Relaxed surfaces of RuMo2Se4 (P-1)

Miller indices refer to the conventional cell with roughly a = 6.7 Å, b = 6.7 Å, c = 6.8 Å, alpha = 92.0°, beta = 94.5°, gamma = 93.9°. A slab's termination, or an adsorbate's site, needn't be the most stable one. Unless it was free, the lattice is the bulk crystal's, which may come from another functional.

A (001) slab (8 Mo, 4 Ru and 16 Se atoms), relaxed in r2SCAN+rVV10:
28
Lattice="6.6556 0 0 0.4807 6.6337 0 0 0 26.4621" pbc="T T F"
Se 4.698 0.863 7.259
Se 1.48 1.964 7.921
Ru 3.138 6.461 8.158
Se 4.414 4.352 8.267
Se 1.146 5.316 9.03
Mo 3.628 2.009 9.252
Mo 5.416 6.349 9.514
Mo 1.45 0.887 10.226
Mo 3.251 5.2 10.49
Se 5.733 1.901 10.686
Se 2.459 2.874 11.428
Ru 3.747 0.761 11.647
Se 5.402 5.214 11.786
Se 2.064 6.301 12.445
Se 4.588 1.462 14.017
Se 1.25 2.55 14.676
Ru 2.424 0.369 14.815
Se 4.193 4.889 15.034
Se 0.919 5.863 15.777
Mo 3.4 2.564 15.972
Mo 4.721 0.243 16.236
Mo 1.235 1.415 16.948
Mo 3.024 5.754 17.21
Se 5.506 2.448 17.433
Se 2.238 3.411 18.195
Ru 3.513 1.302 18.305
Se 5.171 5.8 18.541
Se 1.473 0.267 19.203

A (001) slab with CO added as an adsorbate (1 C, 8 Mo, 1 O, 4 Ru and 16 Se atoms), relaxed in r2SCAN+rVV10 with the first 14 atoms held:
30
Lattice="0.4807 6.6337 0 -6.6556 0 0 0 0 26.4621" pbc="T T F"
Se -1.958 0.863 6.009
Se -5.175 1.964 6.671
Ru -3.517 6.461 6.908
Se -2.242 4.352 7.017
Se -5.51 5.316 7.78
Mo -3.028 2.009 8.002
Mo -1.239 6.349 8.264
Mo -5.205 0.887 8.976
Mo -3.404 5.2 9.24
Se -0.922 1.901 9.436
Se -4.197 2.874 10.178
Ru -2.908 0.761 10.397
Se -1.253 5.214 10.536
Se -4.592 6.301 11.195
Se -2.089 1.461 12.767
Se -5.425 2.546 13.424
Ru -4.246 0.37 13.571
Se -2.476 4.892 13.784
Se -5.754 5.857 14.52
Mo -3.284 2.554 14.744
Mo -1.969 0.255 15.002
Mo -5.424 1.412 15.703
Mo -3.652 5.775 15.966
Se -1.158 2.455 16.158
Se -4.451 3.426 16.929
Ru -3.115 1.338 17.192
Se -1.496 5.764 17.275
Se -5.244 0.259 17.95
C -2.566 1.715 19.013
O -2.233 1.929 20.079

A (001) slab (8 Mo, 4 Ru and 16 Se atoms), relaxed in HSE06+D4 with the first 14 atoms held:
28
Lattice="0.4807 6.6337 0 -6.6556 0 0 0 0 26.4621" pbc="T T F"
Se -1.958 0.863 6.009
Se -5.175 1.964 6.671
Ru -3.517 6.461 6.908
Se -2.242 4.352 7.017
Se -5.51 5.316 7.78
Mo -3.028 2.009 8.002
Mo -1.239 6.349 8.264
Mo -5.205 0.887 8.976
Mo -3.404 5.2 9.24
Se -0.922 1.901 9.436
Se -4.197 2.874 10.178
Ru -2.908 0.761 10.397
Se -1.253 5.214 10.536
Se -4.592 6.301 11.195
Se -2.054 1.495 12.703
Se -5.368 2.579 13.347
Ru -4.211 0.407 13.489
Se -2.448 4.94 13.718
Se -5.711 5.917 14.447
Mo -3.235 2.594 14.636
Mo -1.929 0.291 14.906
Mo -5.388 1.461 15.599
Mo -3.613 5.819 15.867
Se -1.134 2.485 16.07
Se -4.397 3.454 16.823
Ru -3.121 1.358 16.959
Se -1.48 5.856 17.187
Se -5.158 0.324 17.839

A (001) slab with CO added as an adsorbate (1 C, 8 Mo, 1 O, 4 Ru and 16 Se atoms), relaxed in HSE06+D4 with the first 14 atoms held:
30
Lattice="0.4807 6.6337 0 -6.6556 0 0 0 0 26.4621" pbc="T T F"
Se -1.958 0.863 6.009
Se -5.175 1.964 6.671
Ru -3.517 6.461 6.908
Se -2.242 4.352 7.017
Se -5.51 5.316 7.78
Mo -3.028 2.009 8.002
Mo -1.239 6.349 8.264
Mo -5.205 0.887 8.976
Mo -3.404 5.2 9.24
Se -0.922 1.901 9.436
Se -4.197 2.874 10.178
Ru -2.908 0.761 10.397
Se -1.253 5.214 10.536
Se -4.592 6.301 11.195
Se -2.077 1.502 12.702
Se -5.389 2.58 13.344
Ru -4.223 0.414 13.494
Se -2.457 4.952 13.718
Se -5.725 5.921 14.444
Mo -3.263 2.592 14.653
Mo -1.958 0.311 14.916
Mo -5.389 1.465 15.603
Mo -3.629 5.844 15.872
Se -1.143 2.5 16.053
Se -4.422 3.475 16.808
Ru -3.094 1.401 17.087
Se -1.486 5.835 17.171
Se -5.209 0.324 17.835
C -2.554 1.783 18.901
O -2.233 2.001 19.962
